Relaxed structures from a DFT study of one Sb atom on free-standing graphene with a four-atom hole (one C and its three neighbours)

They can include metastable forms and reference structures, such as a clean host or a free molecule. Learned potentials proposed many of the starting structures, and made any amorphous part.

A slab (C68Sb), relaxed in r2SCAN+rVV10:
69
Lattice="14.7285 0 0 -7.3642 12.7552 0 0 0 14" pbc="T T F"
C 9.816 4.257 6.136
C 9.821 5.671 6.125
C -3.671 6.386 6.142
C 8.593 6.376 6.132
C 6.059 2.1 6.242
C 8.592 2.127 6.228
C 11.118 2.161 6.242
C 6.086 3.515 6.214
C 8.579 3.542 6.166
C -1.199 3.58 6.248
C 11.064 3.562 6.161
C 4.847 4.2 6.239
C 7.337 4.237 6.172
C -2.44 4.27 6.188
C -0.006 4.321 6.248
C 4.892 5.641 6.249
C -2.44 5.686 6.171
C 0.015 5.708 6.245
C 7.358 5.66 6.161
C -1.215 6.405 6.216
C 6.137 6.381 6.219
C -3.659 7.801 6.17
C -1.2 7.811 6.241
C 8.616 7.801 6.154
C -4.888 8.512 6.183
C -2.425 8.502 6.215
C 7.429 8.552 6.224
C -4.863 9.93 6.243
C -2.413 9.912 6.245
C -3.626 10.59 6.248
C 7.353 0.006 6.297
C 2.077 1.199 6.291
C 4.78 1.374 6.266
C 7.332 1.416 6.255
C 9.858 1.441 6.284
C 3.475 2.007 6.27
C 0.877 2.098 6.3
C -1.02 2.195 6.327
C 1.142 3.505 6.281
C 3.581 3.452 6.264
C 2.392 4.205 6.277
C 2.442 5.648 6.288
C 1.25 6.403 6.286
C 3.68 6.367 6.29
C 1.265 7.821 6.324
C 3.713 7.8 6.343
C 6.177 7.819 6.271
C 0.036 8.525 6.302
C 0.042 9.94 6.327
C -1.196 10.637 6.289
C -5.973 10.788 6.31
C -3.76 11.989 6.28
C -1.254 12.047 6.293
C -5.118 12.454 6.292
C -2.529 12.725 6.28
C 9.853 0.028 6.383
C 12.409 1.482 6.414
C 2.498 8.531 6.386
C 4.948 8.521 6.371
C 7.49 10.01 6.39
C 1.272 10.655 6.39
C 1.247 12.07 6.352
C 2.516 9.956 6.462
C 4.985 9.936 6.583
C 3.75 10.669 6.599
C 3.736 12.105 6.593
C 12.277 0.136 6.8
C 6.257 10.563 6.785
Sb 6.568 12.282 7.875

A slab (C68Sb), relaxed in r2SCAN+rVV10:
69
Lattice="14.7285 0 0 -7.3642 12.7552 0 0 0 14" pbc="T T F"
C -2.451 9.888 5.749
C 2.137 1.149 5.798
C 12.594 1.181 5.798
C 4.804 1.36 5.782
C 7.356 1.388 5.781
C 9.908 1.363 5.786
C 3.497 1.981 5.803
C 11.209 1.992 5.792
C -0.931 2.062 5.793
C 6.083 2.081 5.788
C 8.622 2.083 5.786
C 3.598 3.439 5.831
C 11.105 3.443 5.786
C -1.183 3.474 5.775
C 6.105 3.503 5.801
C 8.597 3.507 5.792
C 2.394 4.183 5.847
C 4.854 4.189 5.817
C 7.349 4.225 5.798
C 9.841 4.196 5.788
C 12.301 4.182 5.774
C -0.01 4.255 5.792
C -2.459 5.625 5.767
C 2.434 5.625 5.817
C 4.894 5.646 5.816
C 9.809 5.646 5.783
C -0.01 5.659 5.778
C 7.351 5.669 5.8
C -1.241 6.352 5.762
C 1.218 6.352 5.795
C 3.67 6.355 5.812
C 6.132 6.401 5.807
C 8.569 6.401 5.79
C 11.036 6.354 5.77
C -3.706 7.792 5.763
C -1.238 7.767 5.758
C 1.221 7.77 5.783
C 3.686 7.792 5.801
C 6.155 7.877 5.803
C 8.551 7.878 5.786
C -2.466 8.473 5.754
C -0.008 8.476 5.765
C 2.448 8.475 5.789
C 4.917 8.547 5.802
C 9.791 8.546 5.77
C 7.353 8.692 5.794
C -0.005 9.899 5.761
C 2.439 9.891 5.782
C -4.926 9.978 5.766
C 4.909 9.978 5.798
C 7.354 10.331 5.791
C -3.658 10.584 5.751
C -1.23 10.604 5.753
C 1.217 10.606 5.771
C 3.645 10.587 5.79
C -6.003 10.938 5.778
C 5.985 10.943 5.798
C -3.743 11.981 5.756
C -1.251 12.019 5.759
C 1.242 12.022 5.773
C 3.741 11.99 5.789
C -5.114 12.445 5.772
C 5.104 12.446 5.795
C -2.52 12.705 5.763
C -0.006 12.724 5.77
C 2.508 12.711 5.783
C 1.149 3.496 5.87
C 0.846 2.037 5.992
Sb 0.634 1.736 8.251
